Relaxed surfaces of Sc5Se2 (C2/c)

Miller indices refer to the conventional cell with roughly a = 15.2 Å, b = 6.3 Å, c = 6.5 Å, beta = 96.6°. A slab's termination, or an adsorbate's site, needn't be the most stable one. Unless it was free, the lattice is the bulk crystal's, which may come from another functional.

A (11-1) slab (30 Sc and 12 Se atoms), relaxed in r2SCAN+rVV10:
42
Lattice="8.2092 0 0 3.076 8.4582 0 0 0 27.1052" pbc="T T F"
Se 6.72 1.631 7.738
Sc 8.159 3.906 7.68
Sc 6.186 6.804 7.947
Se 8.928 6.396 8.131
Sc 2.414 1.616 8.197
Sc 3.092 7.917 8.504
Sc 5.317 3.494 9.04
Sc 5.273 0.213 9.609
Sc 2.192 4.555 9.664
Se 4.469 5.966 9.89
Sc 8.046 2.157 10.178
Sc 7.333 5.47 10.441
Se 3.457 2.254 10.567
Sc 5.523 8.217 10.868
Sc 10.598 7.722 11.811
Se 9.44 5.252 12.13
Sc 5.586 2.067 12.238
Sc 4.876 5.387 12.547
Se 8.324 1.647 12.832
Sc 2.484 3.033 12.988
Sc 7.708 7.19 13.206
Sc 7.626 4.048 13.899
Sc 4.641 8.206 14.117
Se 3.934 1.134 14.273
Sc 2.249 5.852 14.558
Sc 6.672 0.714 14.867
Se 5.894 5.987 14.975
Sc 4.736 3.517 15.294
Sc 1.602 3.022 16.238
Se 0.592 0.527 16.539
Sc 8.001 5.769 16.664
Sc 4.212 0.623 16.928
Se 2.656 5.273 17.216
Sc 4.933 6.684 17.442
Sc 6.985 2.567 17.497
Sc 10.017 7.745 18.066
Sc 4.033 3.322 18.601
Sc 1.635 1.165 18.908
Se 6.406 4.843 18.975
Sc 9.148 4.435 19.158
Se 5.538 1.149 19.368
Sc 7.175 7.333 19.425

A (510) slab (40 Sc and 16 Se atoms), relaxed in r2SCAN+rVV10:
56
Lattice="6.4816 0 0 -0.888 17.3366 0 0 0 25.1762" pbc="T T F"
Se 4.32 4.773 7.75
Se 1.814 11.736 7.934
Sc 2.509 17.203 8.11
Sc 2.984 7.064 8.191
Sc 2.248 3.32 8.479
Sc 3.932 10.266 8.592
Sc 2.974 14.05 8.727
Se 1.057 0.928 8.834
Sc -0.009 5.877 8.758
Sc 5.558 15.852 8.823
Sc 0.942 9.386 8.988
Sc 5.505 2.696 9.082
Sc -0.318 12.724 9.284
Se 5.105 8.102 9.571
Se 3.35 16.391 10.495
Se 1.876 6.476 10.562
Sc 3.061 1.534 10.76
Sc 2.337 11.76 10.775
Sc 4.049 4.871 10.857
Sc 1.185 14.96 11.122
Sc 3.02 8.714 11.339
Sc 6.387 0.333 11.395
Sc 0.882 4.118 11.355
Sc 5.495 10.396 11.361
Sc 4.495 14.299 11.642
Sc -0.333 7.297 11.921
Se 5.173 2.696 11.971
Se 0.138 12.689 12.06
Se 1.904 0.897 13.116
Se 3.35 10.89 13.205
Sc 2.375 6.288 13.256
Sc 3.141 16.623 13.534
Sc 3.028 3.19 13.816
Sc 5.504 4.872 13.838
Sc 1.16 9.468 13.821
Sc 2.136 13.253 13.781
Sc -0.031 15.962 14.054
Sc 4.475 8.715 14.32
Sc 6.186 1.826 14.401
Sc 5.462 12.052 14.416
Se 0.165 7.11 14.614
Se 4.286 14.531 14.681
Se 3.418 5.484 15.605
Sc 2.36 0.862 15.892
Sc 3.019 10.89 16.094
Sc 1.099 4.2 16.188
Se 0.985 12.658 16.342
Sc 2.051 7.709 16.418
Sc 2.077 15.07 16.353
Sc 4.662 16.873 16.449
Sc 4.591 3.32 16.584
Sc -0.206 10.265 16.697
Sc 5.54 6.521 16.985
Sc 5.126 13.72 17.066
Se 0.228 1.85 17.242
Se 4.204 8.813 17.427

A (20-1) slab (20 Sc and 8 Se atoms), relaxed in r2SCAN+rVV10:
28
Lattice="6.2444 0 0 3.1222 9.3884 0 0 0 24.0186" pbc="T T F"
Se 5.097 7.386 7.366
Sc 7.05 9.088 7.948
Sc 2.695 3.097 8.124
Sc 5.693 4.814 8.087
Se 5.219 2.102 8.336
Sc 2.8 6.375 8.298
Sc 0.847 0.17 8.623
Se 7.319 5.498 10.207
Sc 5.368 7.36 10.256
Sc 3.451 1.221 10.497
Sc 6.88 2.883 10.574
Sc 3.511 4.64 10.856
Sc 8.496 7.833 11.066
Se 1.053 0.31 11.352
Se 5.191 3.552 12.667
Sc 7.115 5.417 12.952
Sc 5.856 8.61 13.162
Sc 5.609 0.979 13.445
Sc 2.793 2.64 13.522
Sc 3.998 5.89 13.763
Se 8.292 7.752 13.812
Sc 5.397 3.692 15.396
Se 1.025 1.76 15.682
Sc 6.567 6.875 15.72
Sc 3.549 0.764 15.894
Sc 3.674 8.436 15.931
Sc 2.317 4.162 16.07
Se 4.269 5.864 16.653

A (31-2) slab (40 Sc and 16 Se atoms), relaxed in r2SCAN+rVV10:
56
Lattice="9.894 0 0 2.2885 11.838 0 0 0 26.3317" pbc="T T F"
Se 2.34 6.596 7.534
Sc 4.861 6.779 8.402
Sc 9.901 6.632 8.801
Se 4.84 4.108 8.96
Se 7.337 7.635 9.014
Sc 6.456 2.092 9.142
Sc 9.818 3.144 9.345
Sc 2.462 8.551 9.307
Sc 9.079 9.704 9.333
Sc 3.163 1.82 9.478
Sc 5.697 9.884 9.65
Se 8.011 0.089 9.998
Sc 2.592 5.285 10.028
Sc 7.197 5.036 10.167
Sc 0.705 0.32 10.81
Se 9.814 5.157 11.063
Sc 5.424 0.031 11.285
Sc 4.488 7.435 11.565
Sc 4.849 3.222 11.744
Sc 8.045 2.089 11.819
Sc 7.708 8.512 11.766
Se 2.871 9.563 11.78
Sc 10.986 7.421 11.942
Se 3.013 1.072 12.076
Sc 1.497 3.24 12.182
Sc 10.356 10.586 12.481
Se 6.092 5.516 12.621
Sc 5.245 10.289 12.834
Sc 8.632 5.676 13.498
Se 7.784 10.449 13.711
Sc 3.52 5.379 13.851
Sc 0.197 0.887 14.15
Se 8.574 3.056 14.256
Sc 2.89 8.544 14.39
Sc 3.543 2.038 14.513
Sc 6.739 0.905 14.588
Se 11.005 6.402 14.552
Sc 6.168 7.453 14.566
Sc 9.388 8.53 14.766
Sc 6.164 4.096 15.047
Se 4.062 10.808 15.268
Sc 0.989 3.807 15.522
Sc 6.679 10.929 16.165
Se 3.577 4.039 16.334
Sc 11.284 10.68 16.303
Sc 8.179 6.081 16.682
Sc 8.425 2.307 16.854
Sc 1.77 0.983 16.987
Sc 4.797 6.261 16.999
Sc 1.521 7.414 17.024
Sc 5.132 2.035 17.19
Se 6.539 8.33 17.318
Se 6.747 0.019 17.372
Sc 3.975 9.333 17.53
Sc 9.015 9.186 17.93
Se 11.536 9.369 18.798

A (312) slab (50 Sc and 20 Se atoms), relaxed in r2SCAN+rVV10:
70
Lattice="10.996 0 0 -3.106 11.6503 0 0 0 26.2752" pbc="T T F"
Se 2.461 7.654 7.881
Sc 7.177 8.343 7.893
Se -1.178 8.522 7.968
Sc 2.984 1.798 8.169
Se 6.455 10.991 8.195
Sc 4.079 9.704 8.274
Sc 7.89 1.47 8.359
Sc 7.952 5.116 8.53
Se 5.417 0.484 8.557
Sc 0.262 6.257 8.621
Sc -0.516 3.146 8.671
Sc 4.955 6.33 8.671
Sc 0.883 9.871 9.069
Sc -2.121 10.709 9.369
Sc 5.413 3.181 9.962
Se 1.056 1.578 10.167
Sc 2.273 3.989 10.299
Se 8.23 3.177 10.381
Sc 8.871 7.786 10.526
Sc 2.924 7.981 10.528
Sc 6.043 9.269 10.57
Sc 9.519 0.741 10.872
Sc 3.546 0.854 10.976
Sc 3.286 11.133 10.973
Se 4.205 5.686 11.183
Se 0.432 7.123 11.207
Sc -0.912 4.814 11.364
Sc 6.924 5.412 11.6
Sc 0.54 9.571 12.286
Sc -2.603 10.326 12.596
Sc 7.148 2.317 12.727
Sc 1.147 2.492 12.746
Se 7.1 7.936 12.753
Se 3.284 9.228 12.859
Sc 4.232 3.735 13.024
Sc 1.613 5.742 13.251
Se 2.561 0.25 13.416
Se 9.74 1.542 13.522
Sc 4.698 6.986 13.53
Sc -1.303 7.161 13.548
Sc 5.341 10.801 13.679
Sc 2.199 11.557 13.99
Sc -1.079 4.065 14.675
Sc 6.757 4.664 14.911
Se 5.413 2.355 15.068
Se 1.639 3.792 15.093
Sc 2.299 8.624 15.299
Sc -0.547 9.994 15.303
Sc 7.322 8.736 15.403
Sc 10.798 0.209 15.705
Sc 2.921 1.497 15.747
Sc 7.97 1.692 15.749
Se 8.611 6.301 15.894
Sc 3.571 5.489 15.976
Se 4.789 7.899 16.108
Sc 0.431 6.296 16.313
Sc 4.86 10.419 16.907
Sc 1.855 11.257 17.207
Sc 0.89 3.147 17.605
Sc 6.361 6.332 17.604
Sc 5.583 3.221 17.655
Sc 8.889 4.362 17.745
Se 0.428 8.994 17.718
Sc -2.045 8.007 17.916
Sc -1.341 11.424 18.001
Sc 2.861 7.679 18.106
Se 7.28 10.137 18.08
Se 7.022 0.955 18.307
Sc 9.664 1.135 18.382
Se 3.384 1.824 18.394

A (310) slab (30 Sc and 12 Se atoms), relaxed in r2SCAN+rVV10:
42
Lattice="6.4816 0 0 -0.888 12.0244 0 0 0 26.5852" pbc="T T F"
Se 3.682 0.251 7.506
Sc 4.993 2.574 7.89
Sc 4.855 10.894 8.538
Se 5.089 5.254 8.595
Sc 1.498 1.354 8.679
Sc 3.857 7.622 8.912
Sc 1.792 10.18 8.986
Sc 0.788 6.532 9.683
Se -0.464 8.941 9.949
Sc 3.085 4.057 9.995
Sc 4.16 0.855 10.289
Sc -0.219 3.543 10.589
Sc -0.031 11.556 11.223
Se 1.908 2.028 11.333
Se 2.782 7.454 11.373
Sc 3.831 9.897 11.5
Sc 4.948 6.05 12.214
Sc 0.57 8.639 12.478
Sc 1.729 5.414 12.697
Se 5.109 0.375 12.795
Sc 3.984 2.883 12.835
Sc 0.722 1.709 13.75
Se 6.078 4.217 13.79
Sc 2.089 11.202 13.889
Sc 3.248 7.978 14.107
Sc 5.351 10.566 14.371
Sc -0.014 6.72 15.085
Se 1.036 9.163 15.212
Se 2.798 2.564 15.252
Sc 3.849 5.061 15.362
Sc 4.925 1.049 15.996
Sc 0.545 3.737 16.296
Sc 1.621 0.535 16.59
Se 4.281 7.675 16.637
Sc 3.03 10.084 16.902
Sc 2.026 6.437 17.599
Sc -0.04 8.994 17.673
Sc 3.207 3.238 17.906
Sc 5.445 5.723 18.047
Se 5.21 11.363 17.99
Sc 6.194 2.018 18.695
Se 1.024 4.341 19.079

A (311) slab (40 Sc and 16 Se atoms), relaxed in r2SCAN+rVV10:
56
Lattice="9.0002 0 0 -3.1411 10.5379 0 0 0 27.2266" pbc="T T F"
Se -1.466 9.323 7.463
Sc 0.594 1.234 7.587
Se 2.623 8.875 7.978
Sc 3.768 0.171 8.446
Sc 2.134 6.152 8.44
Sc 5.212 8.346 8.393
Sc -0.601 4.368 8.758
Se 5.187 2.431 9.014
Sc -0.816 7.466 9.343
Sc 6.914 0.413 9.439
Sc 5.267 5.126 9.372
Sc 2.456 3 9.525
Se -0.107 2.115 10.061
Sc -1.889 10.301 10.168
Sc 1.957 8.7 10.677
Se 3.439 6.458 10.834
Se 7.301 5.692 11.139
Sc 4.294 1.164 11.383
Sc 0.984 5.543 11.365
Sc 6.725 3.055 11.467
Sc 5.545 7.873 11.552
Sc 1.19 2.271 12.391
Sc 3.76 4.319 12.5
Sc -0.548 8.014 12.608
Sc 7.139 0.009 12.711
Se -2.327 10.133 12.818
Se 1.501 9.743 13.327
Sc 2.859 7.265 13.427
Sc 6.725 5.499 13.8
Se 8.082 3.021 13.899
Se 2.91 2.631 14.409
Sc 5.586 2.218 14.516
Sc 1.131 4.751 14.618
Sc 5.823 8.445 14.727
Sc -0.607 10.494 14.836
Sc 4.039 4.892 15.674
Sc 8.43 1.063 15.844
Sc 2.858 9.71 15.76
Sc -0.401 7.221 15.862
Se 2.282 7.072 16.087
Se 6.145 6.307 16.393
Sc 7.626 4.064 16.55
Sc 2.472 2.464 17.059
Se 3.831 0.112 17.166
Sc -1.873 9.765 17.701
Sc 5.81 1.814 17.787
Sc 1.399 5.298 17.884
Sc 4.316 7.638 17.855
Se 4.396 10.334 18.212
Sc 1.184 8.396 18.469
Sc -0.044 2.056 18.781
Sc 4.372 4.419 18.833
Sc -1.551 6.613 18.786
Se 6.961 3.889 19.249
Sc 3.131 0.992 19.64
Se 2.049 3.441 19.764

A (51-1) slab (40 Sc and 16 Se atoms), relaxed in r2SCAN+rVV10:
56
Lattice="9.0002 0 0 -2.4703 13.0297 0 0 0 24.6461" pbc="T T F"
Sc 5.746 9.167 7.616
Se 7.529 1.852 7.949
Se 2.482 2.697 7.953
Sc 2.014 5.328 8.092
Sc 3.924 12.546 8.109
Sc -0.571 7.464 8.406
Sc 5.532 6.264 8.647
Sc -0.47 10.672 8.598
Sc 0.864 0.746 8.729
Sc 5.033 2.569 8.802
Se 2.211 10.661 8.775
Sc 2.887 8.149 9.06
Se 6.047 11.373 9.242
Sc 8.033 4.171 9.252
Sc 1.401 12.811 10.136
Se 3.474 5.776 10.321
Sc 2.205 3.416 10.613
Sc 6.666 8.952 10.591
Se 7.294 6.3 10.737
Sc 6.857 1.147 10.883
Sc 4.02 10.825 10.93
Sc 0.972 6.372 10.972
Sc 1.048 9.75 11.217
Se 0.55 1.404 11.329
Sc 5.536 4.347 11.303
Sc -1.455 11.813 11.531
Se 4.358 1.975 11.565
Sc 3.777 7.784 12.118
Sc -0.388 3.606 12.528
Se -0.97 9.414 13.081
Sc 2.374 12.607 13.116
Sc 6.853 7.043 13.343
Se 2.839 9.986 13.317
Sc 2.341 1.64 13.43
Sc 8.369 0.564 13.716
Sc 2.417 5.018 13.674
Sc 5.532 10.242 13.763
Se 5.095 5.089 13.909
Sc 1.184 7.973 14.033
Sc 5.724 2.437 14.055
Se -0.085 5.613 14.325
Sc -0.482 11.608 14.51
Se 6.342 0.017 15.404
Sc 4.356 7.219 15.394
Sc 0.502 3.241 15.586
Sc -1.644 8.821 15.844
Se 1.178 0.729 15.871
Sc 2.525 10.643 15.918
Sc 3.859 0.717 16.048
Sc 6.857 5.125 15.999
Sc 3.96 3.926 16.24
Sc 5.995 11.873 16.537
Sc 1.374 6.061 16.554
Se 0.907 8.692 16.693
Se 4.86 9.537 16.697
Sc 6.643 2.222 17.03

A (111) slab (30 Sc and 12 Se atoms), relaxed in r2SCAN+rVV10 with the first 14 atoms held:
42
Lattice="8.2092 0 0 -1.6738 8.8432 0 0 0 26.4985" pbc="T T F"
Sc 6.343 4.446 11.654
Se 4.213 6.106 11.669
Sc 0.63 6.466 11.798
Se 0.845 3.758 11.978
Se 4.672 2.314 12.338
Sc 3.212 8.45 12.517
Se -0.37 8.81 12.646
Sc 7.383 1.627 12.662
Sc 2.299 2.289 13.711
Sc 5.974 7.002 13.675
Sc 3.151 5.526 14.107
Sc -0.009 4.506 14.412
Sc 5.377 3.03 14.845
Sc 0.842 7.744 14.808
Se 6.571 2.378 7.437
Se 1.113 8.518 7.506
Sc 0.208 0.47 7.843
Sc 3.079 2.324 7.92
Se 5.454 7.039 8.018
Se 2.181 4.818 8.292
Sc 5.514 4.478 8.592
Sc -0.101 6.461 8.732
Sc 2.97 7.317 9.296
Sc 0.198 3.11 9.455
Sc 5.575 1.67 9.91
Sc 2.291 0.485 10.177
Sc 3.208 3.758 10.613
Sc 6.02 7.923 10.64
Se 3.587 1.207 15.78
Sc -0.153 1.546 15.94
Sc 3.97 8.352 15.851
Se -1.426 7.714 16.253
Se 2.305 6.204 16.483
Sc 2.447 3.501 16.679
Sc 5.017 5.599 16.765
Se 7.074 3.86 16.886
Sc 2.234 0.438 17.939
Sc 5.261 1.959 17.937
Sc 0.007 6.126 17.962
Sc 5.731 8.52 18.599
Sc 2.911 7.233 18.842
Sc 0.307 2.752 18.9

A (021) slab (40 Sc and 16 Se atoms), relaxed in r2SCAN+rVV10 with the first 24 atoms held:
56
Lattice="9.894 0 0 0.5946 10.9799 0 0 0 25.8095" pbc="T T F"
Se 10.298 7.858 10.77
Sc 2.821 2.381 11.371
Sc 0.478 5.143 11.422
Sc 8.722 9.996 11.366
Sc 5.272 4.677 11.531
Sc 2.969 7.401 11.469
Sc 9.413 2.082 11.635
Sc 7.763 6.935 11.579
Sc 5.421 9.697 11.629
Se 7.838 4.22 12.23
Sc 2.186 10.558 12.355
Se 5.334 7.136 12.741
Se 6.572 0.393 13.068
Sc 10.315 7.951 13.455
Se 4.068 3.309 13.579
Sc 4.143 0.594 14.231
Sc 2.493 5.448 14.175
Sc 7.08 8.812 14.18
Sc 8.937 0.128 14.34
Sc 6.633 2.852 14.279
Sc 1.534 2.387 14.388
Sc 9.085 5.149 14.438
Sc 3.778 8.513 14.444
Se 2.203 10.651 15.039
Se 9.277 9.47 7.526
Se 5.794 1.156 7.841
Sc 2.748 6.266 8.156
Sc 9.311 6.835 8.514
Sc 8.458 0.983 8.598
Sc 4.584 3.489 8.676
Sc 1.081 3.435 8.832
Sc 6.917 9.626 8.808
Sc 6.011 6.502 8.925
Sc 1.607 9.212 8.909
Se 4.261 8.586 9.038
Sc 3.592 0.363 9.165
Sc 7.836 4.195 9.551
Se 1.037 0.783 9.793
Se 2.913 4.894 10.363
Sc 6.085 1.441 10.618
Sc 5.821 6.088 15.191
Se 8.993 2.635 15.446
Se 0.975 6.747 16.016
Sc 4.07 3.334 16.259
Sc 8.314 7.167 16.644
Se 8.24 9.923 16.772
Sc 5.894 1.028 16.885
Sc 0.999 9.297 16.9
Sc 0.931 4.094 16.977
Sc 5.583 8.884 17.001
Sc 7.321 4.04 17.133
Sc 3.448 6.547 17.212
Sc 2.595 0.695 17.296
Sc 9.158 1.264 17.654
Se 6.112 6.374 17.969
Se 3.224 9.039 18.283

A (421) slab (50 Sc and 20 Se atoms), relaxed in r2SCAN+rVV10:
70
Lattice="10.996 0 0 -4.0811 12.6183 0 0 0 26.1523" pbc="T T F"
Se -0.572 2.427 7.95
Sc 8.953 0.24 8.117
Sc 3.333 10.197 8.207
Se 1.064 6.187 8.435
Sc 7.897 3.499 8.64
Sc 3.704 6.816 8.659
Se 3.418 1.529 8.816
Sc 1.706 3.617 8.753
Sc 6.008 0.689 8.856
Sc 6.259 9.807 8.937
Se -1.993 10.483 8.899
Sc 1.005 0.352 9.05
Sc 6.849 6.401 9.756
Sc 0.837 8.451 9.772
Sc 4.787 3.778 9.977
Sc -0.971 5.689 10.19
Se 1.879 10.933 10.289
Se 7.813 1.629 10.586
Sc -0.585 2.472 10.743
Sc -0.546 11.94 10.72
Sc -2.332 8.747 10.846
Sc 4.48 11.734 10.895
Sc 2.026 5.6 11.1
Sc 3.723 8.801 11.065
Se 4.625 6.268 11.177
Sc 2.489 2.133 11.446
Se 6.287 9.805 11.672
Sc 7.614 3.985 11.861
Sc -3.56 12.172 12.148
Sc 5.669 1.338 12.324
Se 8.516 6.468 12.288
Se -0.941 10.052 12.78
Sc 0.075 7.5 12.863
Sc 1.791 10.608 12.94
Sc 4.437 4.436 13.099
Sc 6.119 7.533 13.053
Sc 8.765 1.361 13.213
Sc -0.515 4.469 13.29
Se 0.501 1.917 13.373
Sc 4.887 10.631 13.829
Se 2.04 5.501 13.864
Sc -0.961 12.416 14.004
Sc 2.942 7.984 14.291
Se 4.269 2.164 14.48
Sc -2.929 9.836 14.706
Se 5.931 5.701 14.975
Sc 6.833 3.168 15.087
Sc 8.53 6.369 15.052
Sc 6.076 0.235 15.257
Sc 1.892 3.222 15.306
Sc 0.106 0.029 15.432
Sc 0.144 9.497 15.409
Se 2.743 10.34 15.566
Se 8.677 1.036 15.864
Sc 0.531 6.28 15.962
Sc 5.769 8.191 16.175
Sc 9.719 3.518 16.38
Sc 3.707 5.568 16.397
Sc -1.445 11.617 17.102
Sc 4.297 2.162 17.215
Se 1.553 1.486 17.254
Se 7.137 10.44 17.336
Sc 4.548 11.28 17.296
Sc -2.146 8.352 17.399
Sc 6.852 5.153 17.494
Sc 2.659 8.47 17.513
Se -1.504 5.782 17.717
Sc 7.223 1.772 17.945
Sc 1.602 11.729 18.035
Se 0.132 9.542 18.202

A (100) slab (20 Sc and 8 Se atoms), relaxed in r2SCAN+rVV10 with the first 12 atoms held:
28
Lattice="6.2444 0 0 0 6.4816 0 0 0 28.4945" pbc="T T F"
Sc 3.931 0.889 11.632
Sc 2.313 4.129 11.632
Se 2.058 1.899 13.294
Se 4.187 5.14 13.294
Sc 5.864 3.007 13.504
Sc 0.38 6.248 13.504
Sc 3.869 0.732 14.99
Sc 2.376 3.973 14.99
Sc 0.38 1.699 16.476
Sc 5.864 4.94 16.476
Se 4.187 2.806 16.686
Se 2.058 6.047 16.686
Sc 0.56 1.628 7.493
Sc 5.684 4.869 7.493
Sc 3.58 2.641 8.932
Sc 2.664 5.882 8.932
Se 5.133 0.429 9.207
Se 1.111 3.67 9.207
Sc 0.824 1.436 10.793
Sc 5.42 4.677 10.793
Sc 3.924 0.594 18.319
Sc 2.32 3.835 18.319
Sc 5.472 3.216 19.215
Sc 0.772 6.457 19.215
Sc 2.713 2.102 20.784
Sc 3.531 5.343 20.784
Se 5.116 1.025 20.882
Se 1.128 4.266 20.882

A (511) slab (50 Sc and 20 Se atoms), relaxed in r2SCAN+rVV10:
70
Lattice="9.0002 0 0 1.1913 14.0527 0 0 0 26.2784" pbc="T T F"
Se 4.563 10.963 7.97
Sc 3.78 1.83 8.079
Sc 8.343 7.727 8.05
Se 6.094 3.09 8.172
Sc 5.713 5.772 8.176
Sc 7.867 0.952 8.34
Se 8.662 10.461 8.251
Sc 8.497 4.345 8.528
Se 2.134 4.073 8.631
Sc 3.344 13.277 8.572
Sc 2.639 6.681 8.691
Sc 2.244 9.807 8.73
Sc 6.684 12.277 9.046
Sc 5.281 8.726 9.261
Sc 1.299 1.919 10.123
Sc 9.808 12.236 10.082
Sc 4.136 3.897 10.362
Se 0.671 7.467 10.381
Se 6.819 0.141 10.593
Se 4.536 6.565 10.65
Sc 7.216 2.866 10.805
Sc 7.232 6.356 10.763
Sc 8.079 9.648 10.795
Sc 4.263 11.235 10.813
Sc 4.157 0.542 10.854
Se 2.903 13.507 11.279
Sc 1.051 4.94 11.421
Sc 2.771 8.527 11.598
Sc 7.27 12.287 12.279
Sc 5.624 8.485 12.575
Sc 8.582 0.169 12.716
Se 5.293 3.398 12.714
Se 9.127 2.817 12.797
Sc 9.071 7.569 13.103
Sc 1.176 10.871 13.053
Sc 2.796 2.47 13.226
Sc 3.901 5.772 13.175
Se 3.845 10.524 13.481
Se 7.679 9.943 13.564
Sc 4.39 13.172 13.562
Sc 7.348 4.856 13.703
Sc 5.702 1.054 13.999
Sc 1.201 4.814 14.68
Sc 2.921 8.401 14.857
Se 2.26 13.887 15
Sc 8.815 12.799 15.424
Sc 8.709 2.107 15.465
Sc 4.893 3.693 15.483
Sc 5.74 6.985 15.515
Sc 5.756 10.475 15.474
Se 8.436 6.776 15.628
Se 6.153 13.2 15.685
Se 3.301 5.875 15.897
Sc 8.836 9.445 15.916
Sc 3.164 1.105 16.196
Sc 2.673 11.422 16.156
Sc 7.691 4.616 17.017
Sc 6.289 1.064 17.233
Sc 1.728 3.535 17.548
Sc 1.333 6.66 17.588
Se 1.838 9.268 17.647
Sc 0.627 0.064 17.706
Sc 4.475 8.997 17.751
Sc 5.105 12.389 17.938
Se 4.31 2.88 18.028
Sc 7.259 7.57 18.103
Se 6.878 10.251 18.106
Sc 4.629 5.614 18.228
Sc 9.192 11.511 18.2
Se 8.409 2.378 18.309

A (511) slab (80 Sc and 32 Se atoms), relaxed in r2SCAN+rVV10:
112
Lattice="9.0002 0 0 1.1913 14.0527 0 0 0 33.5171" pbc="T T F"
Se 7.107 3.143 7.45
Se 3.182 4.103 7.791
Se 4.882 11.035 7.877
Sc 4.749 1.991 8.112
Sc 8.323 7.749 8.075
Sc 8.166 0.87 8.215
Se 8.89 10.475 8.246
Sc 5.771 5.317 8.27
Sc 2.504 10.02 8.484
Sc 3.699 13.407 8.495
Sc 9.046 4.704 8.574
Sc 2.621 6.569 8.666
Sc 6.968 12.351 9.012
Sc 5.312 8.684 9.2
Sc 1.723 2.174 9.687
Sc 1.074 12.231 10.146
Sc 3.963 3.956 10.448
Se 0.616 7.23 10.367
Sc 7.174 3.058 10.5
Se 7.113 0.197 10.55
Se 4.442 6.614 10.68
Sc 4.366 11.37 10.691
Sc 7.132 6.299 10.774
Sc 8.202 9.637 10.773
Sc 4.432 0.7 10.859
Se 3.083 13.873 11.175
Sc 2.688 8.658 11.393
Sc 1.003 4.839 11.629
Sc 7.369 12.343 12.235
Sc 5.613 8.483 12.498
Se 5.29 3.363 12.708
Sc 8.684 0.155 12.76
Se 9.009 2.801 13.033
Sc 2.744 2.409 13.113
Sc 9.076 7.569 13.09
Sc 3.885 5.793 13.222
Se 3.859 10.522 13.199
Sc 1.166 10.858 13.209
Se 7.661 9.937 13.535
Sc 4.295 13.208 13.465
Sc 7.299 4.837 13.795
Sc 5.7 1.07 14.048
Sc 2.963 8.48 14.715
Sc 1.261 4.654 14.863
Se 2.164 13.684 15.11
Sc 5.588 10.39 15.258
Sc 4.746 3.745 15.461
Sc 8.683 12.751 15.508
Sc 8.57 1.995 15.626
Se 8.497 6.709 15.577
Sc 5.793 7.021 15.585
Se 5.988 13.088 15.558
Se 3.297 6.062 15.935
Sc 8.938 9.413 15.873
Sc 2.996 1.069 16.208
Sc 2.561 11.327 16.426
Sc 7.606 4.683 17.091
Sc 5.98 0.888 17.309
Sc 1.228 6.596 17.644
Se 6.87 9.948 17.582
Sc 4.373 8.989 17.932
Se 1.669 9.3 17.941
Sc 1.597 14.014 17.891
Se 4.179 2.921 17.959
Sc 1.483 3.259 18.009
Sc 5.42 12.264 18.056
Sc 4.579 5.619 18.26
Se 8.002 2.325 18.407
Sc 8.905 11.355 18.654
Sc 7.203 7.529 18.803
Sc 3.275 0.886 19.469
Sc 2.868 11.172 19.722
Se 2.505 6.073 19.982
Sc 5.871 2.801 20.052
Sc 9 5.152 20.308
Se 6.307 5.487 20.318
Sc 6.281 10.216 20.295
Sc 1.09 8.441 20.427
Sc 7.422 13.6 20.404
Se 1.158 13.208 20.484
Sc 0.291 1.802 20.757
Se 4.877 12.647 20.809
Sc 4.554 7.527 21.019
Sc 2.797 3.667 21.282
Sc 9.164 11.171 21.888
Sc 7.478 7.351 22.124
Se 7.084 2.136 22.342
Sc 4.543 1.257 22.658
Sc 1.965 6.373 22.744
Sc 3.034 9.71 22.743
Sc 5.801 4.64 22.827
Se 5.725 9.396 22.838
Se 1.862 1.76 22.967
Sc 2.993 12.951 23.017
Se 9.551 8.78 23.15
Sc 6.204 12.053 23.07
Sc 9.092 3.778 23.371
Sc 8.443 13.835 23.83
Sc 4.855 7.326 24.317
Sc 3.199 3.658 24.505
Sc 7.546 9.441 24.851
Sc 1.12 11.306 24.943
Sc 6.467 2.602 25.022
Sc 7.662 5.99 25.033
Sc 4.395 10.692 25.247
Sc 0.809 1.087 25.302
Se 1.276 5.535 25.271
Sc 1.844 8.26 25.442
Sc 5.417 14.018 25.405
Se 5.284 4.974 25.641
Se 6.984 11.906 25.726
Se 3.06 12.867 26.068

A (51-2) slab (50 Sc and 20 Se atoms), relaxed in r2SCAN+rVV10:
70
Lattice="9.894 0 0 0.2766 14.0679 0 0 0 25.7259" pbc="T T F"
Se 2.979 12.882 7.646
Sc 5.337 11.692 7.745
Sc 9.724 3.089 7.968
Sc 1.244 5.877 7.978
Sc 7.819 5.65 8.216
Se 7.851 11.172 8.232
Sc 7.887 13.925 8.564
Se 4.293 9.372 8.682
Sc 4.468 6.735 8.805
Sc 4.372 0.446 8.97
Se 9.42 7.585 9.212
Sc 6.967 8.793 9.237
Sc 1.193 0.302 9.267
Sc 2.417 3.317 9.565
Se 4.909 4.234 9.725
Sc 1.977 8.452 9.842
Sc 7.318 3.001 9.897
Sc 9.734 11.42 10.138
Sc 3.333 11.594 10.087
Se 9.857 2.432 10.612
Sc 9.769 5.106 10.627
Sc 6.428 12.189 10.733
Se 6.144 0.792 10.928
Sc 6.472 5.913 11.135
Sc 8.7 0.149 11.477
Sc 3.242 5.658 11.494
Sc 4.48 8.614 11.5
Se 1.484 12.976 11.632
Sc 9.289 8.464 11.85
Se 6.897 9.673 11.788
Sc 3.635 0 12.052
Sc 4.961 2.97 12.205
Sc 1.685 2.765 12.59
Se 1.916 7.79 12.572
Sc 1.899 10.476 12.607
Sc 8.272 3.592 13.119
Sc 8.486 11.303 13.136
Se 8.255 6.277 13.154
Sc 5.21 11.097 13.521
Sc 6.259 0 13.674
Se 3.274 4.395 13.938
Sc 0.882 5.604 13.876
Se 8.687 1.092 14.093
Sc 5.691 5.454 14.225
Sc 6.928 8.41 14.231
Sc 1.47 13.918 14.249
Sc 3.698 8.155 14.591
Se 4.027 13.276 14.798
Sc 3.742 1.879 14.993
Sc 0.402 8.962 15.099
Se 0.314 11.636 15.114
Sc 6.837 2.474 15.639
Sc 0.437 2.648 15.588
Sc 2.852 11.067 15.829
Sc 8.194 5.616 15.884
Se 5.262 9.834 16.001
Sc 7.754 10.751 16.161
Sc 3.204 5.275 16.489
Se 0.751 6.483 16.514
Sc 8.977 13.766 16.459
Sc 5.799 13.622 16.756
Sc 5.703 7.333 16.921
Se 5.878 4.695 17.044
Sc 2.284 0.143 17.162
Se 2.319 2.895 17.494
Sc 2.351 8.418 17.51
Sc 8.927 8.191 17.748
Sc 0.446 10.979 17.758
Sc 4.833 2.376 17.98
Se 7.191 1.186 18.08
